Relaxed point defects in NaPtPd2Si2 (Imm2)

Each is one defect in a periodic cell, named by the atoms that it adds and removes. Nearby atoms may have rearranged, and its site needn't be the most stable one. Unless it was free, the lattice is the bulk crystal's, which may come from another functional.

One interstitial He atom (HeNa2Pd4Pt2Si4), relaxed in r2SCAN with the lattice free:
13
Lattice="-0.0263 0 -5.7962 3.4884 4.8688 -8.6776 3.4884 -4.8688 -8.6776" pbc="T T T"
He 5.059 -0.075 -17.302
Pt 5.568 -0.075 -14.397
Pd 4.956 -2.546 -13.011
Pd 4.956 2.397 -13.011
Na 3.122 -0.075 -11.773
Si 3.549 -3.06 -11.117
Si 3.549 2.91 -11.117
Si 3.565 -1.524 -8.932
Si 3.565 1.374 -8.932
Pt 1.537 -0.075 -8.632
Pd 2.141 -2.496 -7.199
Pd 2.141 2.347 -7.199
Na 0.094 -0.075 -5.649
